Relaxed structures from a DFT study of gaseous Mo(SiMe3)F5; name: pentafluoro(trimethylsilyl)molybdenum

They can include metastable forms and fragments. An ion may have rearranged or come apart. Learned potentials proposed many of the starting structures.

The neutral form of Mo(SiMe3)F5 (3 C, 5 F, 9 H, 1 Mo and 1 Si atoms, singlet), relaxed in ωB97X-D3(BJ):
19
pbc="F F F"
Mo -1.188 1.519 0.782
C 2.068 0.202 -0.2
Si 0.3 -0.35 -0.181
C -0.401 -0.565 -1.888
C 0.004 -1.758 0.993
H 2.427 0.42 0.816
H 2.198 1.1 -0.818
H 2.685 -0.609 -0.624
H -0.366 0.383 -2.447
H -1.438 -0.926 -1.863
H 0.214 -1.299 -2.436
H 0.651 -2.603 0.702
H 0.273 -1.472 2.022
H -1.042 -2.095 0.977
F 0.019 2.422 -0.319
F -2.383 2.531 -0.193
F 0.314 1.512 1.892
F -2.033 1.488 2.42
F -2.303 0.1 0.364

The cation of Mo(SiMe3)F5 (3 C, 5 F, 9 H, 1 Mo and 1 Si atoms, charge +1, doublet), relaxed in ωB97X-D3(BJ):
19
pbc="F F F"
Mo -1.892 1.935 0.657
C 2.444 -0.046 -0.134
Si 0.668 -0.513 -0.125
C -0.171 -0.543 -1.767
C 0.176 -1.84 1.049
H 2.823 0.121 0.886
H 2.626 0.858 -0.736
H 3.03 -0.868 -0.578
H 0.018 0.376 -2.343
H -1.256 -0.707 -1.681
H 0.233 -1.383 -2.357
H 0.604 -2.796 0.704
H 0.566 -1.652 2.061
H -0.916 -1.966 1.1
F -1.388 2.595 -0.913
F -3.462 2.818 0.682
F -0.08 0.937 0.607
F -1.413 2.388 2.303
F -2.609 0.284 0.582

The anion of Mo(SiMe3)F5 (3 C, 5 F, 9 H, 1 Mo and 1 Si atoms, charge -1, doublet), relaxed in ωB97X-D3(BJ):
19
pbc="F F F"
Mo -1.495 2.835 0.019
C 0.608 -0.394 1.675
Si 0.635 -1.364 0.091
C -1.04 -1.548 -0.686
C 1.923 -0.745 -1.102
H 1.591 -0.425 2.172
H -0.149 -0.794 2.369
H 0.351 0.653 1.458
H -1.74 -2.042 0.007
H -0.983 -2.144 -1.611
H -1.439 -0.55 -0.92
H 1.648 0.272 -1.419
H 2.918 -0.717 -0.63
H 1.98 -1.394 -1.992
F -2.476 1.322 0.614
F -0.222 1.622 -0.827
F -2.774 4.002 0.86
F -0.45 4.291 -0.586
F 1.112 -2.88 0.506

The neutral form of Mo(SiMe3)F4 (3 C, 4 F, 9 H, 1 Mo and 1 Si atoms, doublet), relaxed in ωB97X-D3(BJ):
18
pbc="F F F"
Mo 0.595 0.356 2.033
C 1.27 0.683 -1.329
Si -0.134 -0.045 -0.34
C -1.761 0.801 -0.648
C -0.24 -1.903 -0.461
H 2.224 0.206 -1.06
H 1.361 1.766 -1.158
H 1.088 0.521 -2.405
H -1.68 1.884 -0.475
H -2.54 0.41 0.023
H -2.084 0.636 -1.69
H -1.01 -2.304 0.216
H 0.725 -2.364 -0.204
H -0.506 -2.193 -1.491
F 1.654 1.831 2.001
F -0.923 1.434 2.345
F -0.127 -0.982 3.026
F 2.086 -0.736 1.616

The cation of Mo(SiMe3)F4 (3 C, 4 F, 9 H, 1 Mo and 1 Si atoms, charge +1, triplet), relaxed in ωB97X-D3(BJ):
18
pbc="F F F"
Mo 0.561 1.082 2.558
C 1.278 0.71 -0.923
Si -0.181 -0.346 -0.531
C -1.824 0.398 -0.875
C 0.009 -2.147 -0.824
H 2.211 0.313 -0.494
H 1.142 1.758 -0.611
H 1.408 0.727 -2.019
H -1.893 1.43 -0.498
H -2.64 -0.2 -0.442
H -1.979 0.433 -1.966
H -0.815 -2.717 -0.369
H 0.966 -2.525 -0.434
H -0.011 -2.338 -1.91
F 2.334 0.804 2.284
F -0.241 2.475 1.702
F -0.189 0.431 4.07
F -0.135 -0.287 1.281

The anion of Mo(SiMe3)F4 (3 C, 4 F, 9 H, 1 Mo and 1 Si atoms, charge -1, triplet), relaxed in ωB97X-D3(BJ):
18
pbc="F F F"
Mo 0.579 0.374 2.145
C 1.272 0.619 -1.353
Si -0.064 -0.029 -0.188
C -1.688 0.824 -0.632
C -0.266 -1.877 -0.513
H 2.233 0.128 -1.128
H 1.411 1.702 -1.204
H 1.016 0.434 -2.411
H -1.603 1.911 -0.472
H -2.501 0.46 0.016
H -1.965 0.643 -1.686
H -1.049 -2.294 0.14
H 0.673 -2.402 -0.279
H -0.533 -2.08 -1.566
F 1.456 2.046 1.75
F -1.01 1.342 2.65
F -0.216 -1.246 2.825
F 2.254 -0.555 1.906
